Relaxed structures: R-3m KLaS2(10-14) on Fm-3m GeTe(100)

1 cell of KLaS2(10-14) on 2 of GeTe(100), with [1-210] along [011]; the film is strained by −1.6% and −4.2% in the plane and +1.6% along its normal. The learned potential PET-MAD placed the film on the substrate, for up to three pairs of terminations. DFT then relaxed up to 6 Å on each side of the interface, with the rest of the substrate held and the rest of the film rigid, and the same atoms of each slab alone.

The interface (16 Ge, 6 K, 6 La, 12 S and 16 Te atoms), relaxed in r2SCAN+rVV10:
56
Lattice="4.2036 0 0 0 8.4071 0 0 0 53.76" pbc="T T F"
Te 0.001 4.084 7.022
Te 0.001 8.287 7.022
Ge 2.103 2.269 7.194
Ge 2.103 6.472 7.194
Ge 4.2 0.091 9.857
Ge 4.2 4.295 9.857
Te 2.103 2.001 9.976
Te 2.103 6.205 9.976
Te 0 0 12.999
Ge 2.102 2.102 12.999
Te 0 4.204 12.999
Ge 2.102 6.305 12.999
Ge 0 0 15.971
Te 2.102 2.102 15.971
Ge 0 4.204 15.971
Te 2.102 6.305 15.971
Te 0 0 18.944
Ge 2.102 2.102 18.944
Te 0 4.204 18.944
Ge 2.102 6.305 18.944
Ge 0 0 21.916
Te 2.102 2.102 21.916
Ge 0 4.204 21.916
Te 2.102 6.305 21.916
Ge 2.096 6.376 24.833
Ge 2.096 2.268 24.897
Te 4.201 4.167 24.869
Te 4.201 8.354 24.906
Ge 4.198 0.16 27.688
Te 2.099 2.042 27.786
Te 2.098 6.239 27.896
Ge 4.195 4.331 28.236
S 4.19 4.321 30.764
La 2.088 6.266 31.101
K 2.087 2.031 31.179
S 4.189 8.164 31.383
S 2.086 6.218 34.019
K 4.187 3.965 34.221
La 4.188 8.163 34.246
S 2.086 1.706 34.442
S 4.189 8.228 37.164
K 2.085 5.962 37.349
La 2.085 1.758 37.35
S 4.185 3.698 37.537
S 2.087 1.812 40.272
La 4.187 3.749 40.458
K 4.187 7.953 40.457
S 2.083 5.689 40.645
S 4.186 3.813 43.373
K 2.085 1.567 43.552
La 2.084 5.731 43.566
S 4.184 7.705 43.693
S 2.088 5.864 46.442
La 4.186 7.852 46.504
K 4.19 3.546 46.715
S 2.085 1.251 46.775

The strained slab of R-3m KLaS2(10-14) alone (6 K, 6 La and 12 S atoms), relaxed in r2SCAN+rVV10:
24
Lattice="4.2036 0 0 0 8.4071 0 0 0 28.8" pbc="T T F"
K 2.081 1.956 6.545
S 4.182 4.257 6.506
La 2.08 6.073 6.786
S 4.182 8.047 6.836
S 2.08 6.227 9.595
K 4.181 3.951 9.75
La 4.182 8.193 9.731
S 2.08 1.7 9.927
S 4.186 8.223 12.658
La 2.082 1.753 12.844
K 2.082 5.958 12.843
S 4.182 3.694 13.031
S 2.084 1.807 15.766
La 4.184 3.744 15.952
K 4.184 7.949 15.951
S 2.08 5.684 16.139
S 4.183 3.809 18.867
K 2.082 1.562 19.047
La 2.081 5.727 19.06
S 4.181 7.7 19.187
S 2.085 5.86 21.936
La 4.183 7.847 21.998
K 4.186 3.542 22.209
S 2.082 1.246 22.269
